Relaxed structures: Fm-3m ScB12(111) on P63/mmc Ru(0001)

1 cell of ScB12(111) on 4 of Ru(0001), with [1-10] along [11-20]; the film is strained by +3.2% and +3.2% in the plane and −0.5% along its normal. The learned potential PET-MAD placed the film on the substrate, for up to three pairs of terminations. DFT then relaxed up to 6 Å on each side of the interface, with the rest of the substrate held and the rest of the film rigid, and the same atoms of each slab alone.

The interface (36 B, 24 Ru and 3 Sc atoms), relaxed in r2SCAN+rVV10:
63
Lattice="5.3983 0 0 -2.6992 4.6751 0 0 0 38.4" pbc="T T F"
Ru 0.001 1.557 7.438
Ru 2.7 1.557 7.438
Ru -1.349 3.895 7.438
Ru 1.35 3.895 7.438
Ru 1.35 0.779 9.491
Ru 4.049 0.779 9.491
Ru 0 3.117 9.491
Ru 2.699 3.117 9.491
Ru -0.001 1.557 11.642
Ru 2.699 1.557 11.642
Ru -1.35 3.895 11.642
Ru 1.349 3.895 11.642
Ru 1.347 0.789 13.771
Ru 4.037 0.776 13.754
Ru -0.012 3.122 13.779
Ru 2.684 3.121 13.757
Ru -0.006 1.548 15.877
Ru 2.71 1.567 15.875
Ru -1.366 3.898 15.877
Ru 1.326 3.88 15.92
Ru 1.32 0.771 17.945
Ru 3.991 0.776 18.028
Ru 2.663 3.069 18.029
Ru -0.054 3.091 18.086
B 0.094 1.384 19.599
B -1.454 4.068 19.587
B 1.227 2.786 19.769
B 0.329 4.351 19.768
B 3.811 1.177 20.181
B 2.91 2.719 20.194
B 1.441 3.936 21.192
B -0.256 0.863 21.303
B -2.069 4.029 21.288
Sc 2.25 1.254 22.111
B -1.196 3.467 22.647
B 0.588 3.451 22.614
B -0.303 1.87 22.683
B 1.482 2.83 24.01
B 3.242 2.824 24.012
B 0.557 1.277 24.143
B 4.161 1.275 24.13
B -1.275 4.428 24.148
B 0.581 4.435 24.13
B -1.251 2.411 25.519
B 0.591 2.425 25.523
B -0.337 3.957 25.575
Sc 2.362 4.45 26.216
B 2.362 0.321 26.909
B 1.474 1.904 26.877
B 3.262 1.892 26.869
B 0.539 1.314 28.273
B 4.185 1.314 28.273
B 3.276 2.909 28.341
B -1.246 4.426 28.345
B 1.43 2.907 28.36
B 0.554 4.426 28.361
B 1.483 0.869 29.767
B 3.256 0.882 29.775
B 2.364 2.387 29.809
Sc -0.358 2.875 30.244
B 4.285 0.315 30.94
B 2.38 3.59 30.94
B 0.483 0.302 30.959

The strained slab of Fm-3m ScB12(111) alone (36 B and 3 Sc atoms), relaxed in r2SCAN+rVV10:
39
Lattice="5.3983 0 0 -2.6992 4.6751 0 0 0 25.6" pbc="T T F"
B -1.197 4.079 7.177
B 0.546 4.084 7.171
B 0.749 0.926 7.51
B 3.979 0.926 7.504
B 1.46 2.549 7.512
B 3.26 2.571 7.525
B -2.098 4.027 8.712
B 1.454 3.997 8.71
B -0.339 0.849 8.857
Sc 2.35 1.193 9.555
B 0.562 3.447 10.097
B -1.21 3.468 10.11
B -0.335 1.876 10.19
B 1.483 2.82 11.487
B 3.243 2.814 11.489
B 0.558 1.267 11.62
B 4.162 1.265 11.608
B -1.274 4.418 11.626
B 0.582 4.425 11.608
B -1.25 2.401 12.996
B 0.592 2.414 13.001
B -0.336 3.947 13.052
Sc 2.363 4.44 13.693
B 3.263 1.882 14.347
B 2.364 0.31 14.387
B 1.475 1.894 14.354
B 0.54 1.304 15.75
B 4.186 1.304 15.75
B 1.431 2.897 15.838
B 3.277 2.899 15.818
B -1.245 4.416 15.822
B 0.555 4.416 15.838
B 1.484 0.858 17.244
B 3.257 0.872 17.253
B 2.365 2.377 17.287
Sc -0.357 2.865 17.721
B 0.484 0.291 18.436
B 4.286 0.305 18.417
B 2.381 3.58 18.418

The interface (36 B, 24 Ru and 3 Sc atoms), relaxed in r2SCAN+rVV10:
63
Lattice="5.3983 0 0 -2.6992 4.6751 0 0 0 38.4" pbc="T T F"
Ru 0.001 1.557 7.381
Ru 2.7 1.557 7.381
Ru -1.349 3.895 7.381
Ru 1.35 3.895 7.381
Ru 1.35 0.779 9.433
Ru 4.049 0.779 9.433
Ru 0 3.117 9.433
Ru 2.699 3.117 9.433
Ru -0.001 1.557 11.585
Ru 2.699 1.557 11.585
Ru -1.35 3.895 11.585
Ru 1.349 3.895 11.585
Ru 1.344 0.778 13.715
Ru 4.044 0.779 13.712
Ru -0.007 3.116 13.715
Ru 2.693 3.115 13.716
Ru 2.702 1.549 15.794
Ru -0.002 1.572 15.84
Ru -1.336 3.88 15.835
Ru 1.33 3.88 15.838
Ru 1.343 0.776 17.908
Ru 4.037 0.776 17.909
Ru 2.691 3.104 17.906
Ru -0.005 3.112 17.965
B -0.007 1.023 19.649
B -1.808 4.136 19.643
B 1.78 4.134 19.639
Sc 2.658 1.545 20.491
B -0.009 2.053 21.006
B -0.911 3.615 21.005
B 0.879 3.612 20.992
B 4.46 1.509 22.443
B 1.797 3.082 22.426
B 3.542 3.085 22.431
B 0.874 1.5 22.466
B -0.952 4.658 22.479
B 0.881 4.661 22.451
B -0.937 2.584 23.881
B 0.891 2.588 23.886
B -0.019 4.147 23.917
Sc 2.675 4.615 24.557
B 1.788 2.067 25.227
B 3.571 2.064 25.22
B 2.681 0.475 25.277
B 0.856 1.431 26.602
B 4.495 1.437 26.6
B 1.737 3.035 26.738
B 3.594 3.042 26.72
B -0.923 4.557 26.721
B 0.87 4.559 26.733
B 1.77 1.054 28.09
B 3.601 1.067 28.1
B 2.679 2.586 28.181
Sc -0.043 2.952 28.698
B 0.862 0.549 29.433
B 4.515 0.569 29.454
B 2.688 3.651 29.559
B -0.986 4.319 30.644
B 0.866 4.351 30.647
B 1.72 2.877 30.944
B 0.758 1.423 30.992
B 3.527 2.869 30.992
B 4.447 1.404 31.061

The strained slab of Fm-3m ScB12(111) alone (36 B and 3 Sc atoms), relaxed in r2SCAN+rVV10:
39
Lattice="5.3983 0 0 -2.6992 4.6751 0 0 0 25.6" pbc="T T F"
B -0.095 0.876 7.216
B 1.953 4.065 7.186
B -1.855 4.244 7.173
Sc 2.658 1.55 7.816
B 0.901 3.53 8.331
B -0.853 3.66 8.344
B -0.093 2.057 8.354
B 0.877 1.51 9.804
B 4.452 1.48 9.81
B 1.819 3.053 9.778
B 3.576 3.052 9.762
B 0.867 4.629 9.793
B -0.942 4.661 9.83
B -0.924 2.558 11.237
B 0.903 2.591 11.242
B -0.031 4.136 11.272
Sc 2.677 4.609 11.914
B 2.682 0.469 12.634
B 1.789 2.061 12.584
B 3.572 2.058 12.577
B 0.857 1.424 13.959
B 4.496 1.43 13.957
B 1.739 3.028 14.096
B 3.595 3.035 14.078
B -0.922 4.551 14.078
B 0.872 4.553 14.09
B 1.771 1.048 15.447
B 3.602 1.06 15.457
B 2.681 2.579 15.538
Sc -0.042 2.946 16.055
B 0.864 0.542 16.79
B 4.516 0.562 16.811
B 2.69 3.645 16.916
B -0.985 4.313 18.001
B 0.867 4.345 18.004
B 0.759 1.416 18.35
B 1.721 2.87 18.301
B 3.528 2.862 18.349
B 4.448 1.398 18.418
